Relaxed structures from a DFT study of these cases:
- Ni in place of one Co atom 0.1 Å below the Co/Si-terminated CoSi(100) surface
- Ni in place of one Co atom 0.9 Å below the Co/Si-terminated CoSi(100) surface
- Ni in place of one Co atom 3.0 Å below the Co/Si-terminated CoSi(100) surface
- Ni in place of one Co atom 4.3 Å below the Co/Si-terminated CoSi(100) surface

They can include metastable forms, forms that only their symmetry keeps from distorting, and reference structures, such as a clean host or a free molecule. Many lattices were held, and may come from another functional. Learned potentials proposed many of the starting structures, and made any amorphous part.

A slab (39 Co, 1 Ni and 40 Si atoms), relaxed in rev-vdW-DF2 with the first 24 atoms held:
80
Lattice="8.833 0 0 0 8.833 0 0 0 23.3" pbc="T T F"
Co 3.776 1.568 5.5
Co 8.193 1.568 5.5
Co 3.776 5.985 5.5
Co 8.193 5.985 5.5
Si 2.903 3.722 5.555
Si 7.319 3.722 5.555
Si 2.903 8.139 5.555
Si 7.319 8.139 5.555
Si 1.514 1.514 6.374
Si 5.93 1.514 6.374
Co 0.64 3.776 6.428
Co 5.056 3.776 6.428
Si 1.514 5.93 6.374
Si 5.93 5.93 6.374
Co 0.64 8.193 6.428
Co 5.056 8.193 6.428
Co 2.848 2.848 7.708
Co 7.265 2.848 7.708
Co 2.848 7.265 7.708
Co 7.265 7.265 7.708
Si 3.722 0.695 7.763
Si 8.139 0.695 7.763
Si 3.722 5.111 7.763
Si 8.139 5.111 7.763
Co 1.576 0.63 8.631
Co 5.992 0.631 8.633
Si 0.687 2.892 8.564
Si 5.104 2.892 8.566
Co 1.576 5.048 8.631
Co 5.992 5.048 8.632
Si 0.687 7.308 8.565
Si 5.104 7.309 8.566
Co 3.777 1.555 9.922
Co 8.193 1.554 9.921
Co 3.777 5.972 9.922
Co 8.193 5.971 9.923
Si 2.905 3.71 9.971
Si 7.318 3.709 9.973
Si 2.903 8.125 9.974
Si 7.318 8.124 9.974
Si 1.515 1.502 10.78
Si 5.93 1.504 10.787
Co 0.643 3.762 10.822
Co 5.059 3.761 10.83
Si 1.513 5.921 10.785
Si 5.93 5.922 10.787
Co 0.641 8.175 10.83
Co 5.058 8.177 10.832
Co 2.845 2.84 12.123
Co 7.257 2.84 12.123
Co 2.839 7.254 12.125
Co 7.259 7.254 12.128
Si 3.726 0.673 12.193
Si 8.137 0.669 12.194
Si 3.726 5.092 12.192
Si 8.142 5.088 12.199
Co 1.573 0.647 13.008
Co 5.99 0.652 13.021
Si 0.69 2.878 12.965
Si 5.113 2.897 13.002
Co 1.573 5.05 13.016
Co 5.988 5.07 13.017
Si 0.691 7.307 12.997
Si 5.111 7.312 13.004
Co 3.726 1.57 14.313
Co 8.164 1.587 14.31
Co 3.724 5.985 14.317
Co 8.155 5.974 14.325
Si 2.907 3.738 14.52
Si 7.288 3.738 14.533
Si 2.898 8.162 14.535
Si 7.31 8.155 14.539
Ni 0.67 3.8 15.112
Co 5.094 3.787 15.12
Co 0.674 8.208 15.106
Co 5.098 8.205 15.114
Si 1.487 1.563 15.175
Si 5.893 1.588 15.181
Si 1.49 6.041 15.17
Si 5.889 6.004 15.181

A slab (39 Co, 1 Ni and 40 Si atoms), relaxed in rev-vdW-DF2 with the first 24 atoms held:
80
Lattice="8.833 0 0 0 8.833 0 0 0 23.3" pbc="T T F"
Co 3.776 1.568 5.5
Co 8.193 1.568 5.5
Co 3.776 5.985 5.5
Co 8.193 5.985 5.5
Si 2.903 3.722 5.555
Si 7.319 3.722 5.555
Si 2.903 8.139 5.555
Si 7.319 8.139 5.555
Si 1.514 1.514 6.374
Si 5.93 1.514 6.374
Co 0.64 3.776 6.428
Co 5.056 3.776 6.428
Si 1.514 5.93 6.374
Si 5.93 5.93 6.374
Co 0.64 8.193 6.428
Co 5.056 8.193 6.428
Co 2.848 2.848 7.708
Co 7.265 2.848 7.708
Co 2.848 7.265 7.708
Co 7.265 7.265 7.708
Si 3.722 0.695 7.763
Si 8.139 0.695 7.763
Si 3.722 5.111 7.763
Si 8.139 5.111 7.763
Co 1.576 0.632 8.633
Co 5.992 0.632 8.63
Si 0.689 2.892 8.566
Si 5.104 2.893 8.565
Co 1.576 5.048 8.633
Co 5.992 5.049 8.631
Si 0.689 7.309 8.565
Si 5.104 7.308 8.565
Co 3.774 1.555 9.919
Co 8.196 1.553 9.921
Co 3.775 5.971 9.923
Co 8.196 5.971 9.92
Si 2.9 3.708 9.976
Si 7.32 3.709 9.97
Si 2.903 8.125 9.975
Si 7.321 8.125 9.971
Si 1.513 1.504 10.794
Si 5.929 1.505 10.781
Co 0.642 3.758 10.83
Co 5.056 3.761 10.828
Si 1.514 5.921 10.789
Si 5.93 5.92 10.784
Co 0.645 8.176 10.832
Co 5.062 8.175 10.826
Co 2.857 2.833 12.129
Co 7.259 2.836 12.116
Co 2.842 7.259 12.131
Co 7.259 7.253 12.121
Si 3.726 0.672 12.184
Si 8.141 0.668 12.187
Si 3.727 5.089 12.196
Si 8.143 5.087 12.191
Co 1.582 0.65 13.041
Co 5.982 0.657 13.008
Si 0.702 2.888 13.002
Si 5.112 2.891 12.996
Co 1.574 5.059 13.013
Co 5.992 5.065 13.01
Si 0.692 7.309 13.003
Si 5.111 7.315 12.997
Co 8.134 1.562 14.295
Co 3.732 5.983 14.316
Co 8.141 5.978 14.312
Ni 3.713 1.557 14.358
Si 7.307 3.734 14.524
Si 2.883 3.766 14.549
Si 7.301 8.149 14.521
Si 2.876 8.121 14.556
Co 0.673 3.768 15.119
Co 5.085 3.776 15.1
Co 0.665 8.195 15.12
Co 5.086 8.207 15.107
Si 1.411 1.572 15.212
Si 5.914 1.589 15.177
Si 1.462 5.989 15.182
Si 5.888 6.002 15.167

A slab (39 Co, 1 Ni and 40 Si atoms), relaxed in rev-vdW-DF2 with the first 24 atoms held:
80
Lattice="8.833 0 0 0 8.833 0 0 0 23.3" pbc="T T F"
Co 3.776 1.568 5.5
Co 8.193 1.568 5.5
Co 3.776 5.985 5.5
Co 8.193 5.985 5.5
Si 2.903 3.722 5.555
Si 7.319 3.722 5.555
Si 2.903 8.139 5.555
Si 7.319 8.139 5.555
Si 1.514 1.514 6.374
Si 5.93 1.514 6.374
Co 0.64 3.776 6.428
Co 5.056 3.776 6.428
Si 1.514 5.93 6.374
Si 5.93 5.93 6.374
Co 0.64 8.193 6.428
Co 5.056 8.193 6.428
Co 2.848 2.848 7.708
Co 7.265 2.848 7.708
Co 2.848 7.265 7.708
Co 7.265 7.265 7.708
Si 3.722 0.695 7.763
Si 8.139 0.695 7.763
Si 3.722 5.111 7.763
Si 8.139 5.111 7.763
Co 1.575 0.63 8.636
Co 5.988 0.633 8.631
Si 0.686 2.893 8.565
Si 5.104 2.893 8.566
Co 1.574 5.049 8.634
Co 5.995 5.046 8.632
Si 0.688 7.307 8.569
Si 5.104 7.306 8.564
Co 3.78 1.554 9.922
Co 8.194 1.554 9.924
Co 3.776 5.973 9.919
Co 8.183 5.974 9.931
Si 2.904 3.71 9.973
Si 7.317 3.707 9.975
Si 2.906 8.128 9.972
Si 7.319 8.128 9.954
Si 1.519 1.506 10.785
Si 5.931 1.5 10.79
Co 0.643 3.76 10.827
Co 5.058 3.758 10.832
Si 1.509 5.924 10.787
Si 5.928 5.92 10.786
Co 0.631 8.178 10.847
Co 5.069 8.165 10.831
Co 2.846 2.842 12.124
Co 7.256 2.842 12.13
Co 2.846 7.259 12.116
Ni 7.277 7.277 12.14
Si 3.737 0.678 12.19
Si 8.162 0.706 12.202
Si 3.726 5.093 12.19
Si 8.146 5.07 12.199
Co 6.012 0.64 13.018
Co 1.586 0.657 13.016
Si 0.704 2.901 13.006
Si 5.114 2.9 13.006
Co 1.577 5.072 13.016
Co 5.99 5.074 13.002
Si 0.729 7.323 13.024
Si 5.093 7.313 13.004
Co 3.737 1.57 14.308
Co 8.148 1.579 14.323
Co 3.728 5.985 14.313
Co 8.157 6.005 14.305
Si 2.901 3.739 14.536
Si 7.317 3.755 14.541
Si 2.902 8.16 14.55
Si 7.321 8.174 14.597
Co 0.687 3.792 15.114
Co 5.104 3.79 15.117
Co 0.693 8.217 15.124
Co 5.103 8.205 15.113
Si 1.483 1.594 15.178
Si 5.893 1.59 15.176
Si 1.479 6.007 15.183
Si 5.896 6.007 15.167

A slab (39 Co, 1 Ni and 40 Si atoms), relaxed in rev-vdW-DF2 with the first 24 atoms held:
80
Lattice="8.833 0 0 0 8.833 0 0 0 23.3" pbc="T T F"
Co 3.776 1.568 5.5
Co 8.193 1.568 5.5
Co 3.776 5.985 5.5
Co 8.193 5.985 5.5
Si 2.903 3.722 5.555
Si 7.319 3.722 5.555
Si 2.903 8.139 5.555
Si 7.319 8.139 5.555
Si 1.514 1.514 6.374
Si 5.93 1.514 6.374
Co 0.64 3.776 6.428
Co 5.056 3.776 6.428
Si 1.514 5.93 6.374
Si 5.93 5.93 6.374
Co 0.64 8.193 6.428
Co 5.056 8.193 6.428
Co 2.848 2.848 7.708
Co 7.265 2.848 7.708
Co 2.848 7.265 7.708
Co 7.265 7.265 7.708
Si 3.722 0.695 7.763
Si 8.139 0.695 7.763
Si 3.722 5.111 7.763
Si 8.139 5.111 7.763
Si 5.105 7.295 8.539
Co 1.572 0.636 8.633
Co 5.99 0.616 8.648
Si 0.687 2.893 8.567
Si 5.101 2.886 8.563
Co 1.58 5.049 8.636
Co 5.99 5.042 8.63
Si 0.69 7.306 8.564
Co 3.779 1.543 9.933
Co 8.191 1.553 9.926
Co 3.793 5.988 9.924
Co 8.198 5.965 9.925
Si 2.901 3.707 9.973
Si 7.323 3.707 9.973
Si 2.879 8.128 9.975
Si 7.35 8.123 9.961
Si 1.509 1.505 10.794
Si 5.929 1.529 10.792
Co 0.642 3.76 10.833
Co 5.049 3.759 10.829
Si 1.518 5.919 10.793
Si 5.945 5.89 10.787
Co 0.643 8.174 10.84
Ni 5.067 8.168 10.823
Co 2.837 2.842 12.125
Co 7.255 2.845 12.133
Co 2.849 7.269 12.127
Co 7.239 7.258 12.11
Si 3.718 0.68 12.203
Si 8.133 0.673 12.199
Si 3.724 5.097 12.197
Si 8.142 5.092 12.199
Co 5.974 0.649 13.011
Co 1.569 0.65 13.022
Si 0.691 2.899 13.006
Si 5.103 2.902 13.006
Co 1.573 5.07 13.018
Co 5.986 5.071 13.019
Si 0.693 7.313 13.008
Si 5.106 7.314 13.032
Co 3.725 1.573 14.32
Co 8.141 1.571 14.315
Co 3.721 5.987 14.32
Co 8.139 5.991 14.313
Si 2.892 3.741 14.54
Si 7.309 3.742 14.54
Si 2.894 8.161 14.548
Si 7.31 8.161 14.535
Co 0.676 3.793 15.116
Co 5.094 3.794 15.117
Co 0.677 8.208 15.118
Co 5.099 8.212 15.13
Si 1.469 1.592 15.178
Si 5.888 1.595 15.175
Si 1.467 6.008 15.177
Si 5.887 6.006 15.183
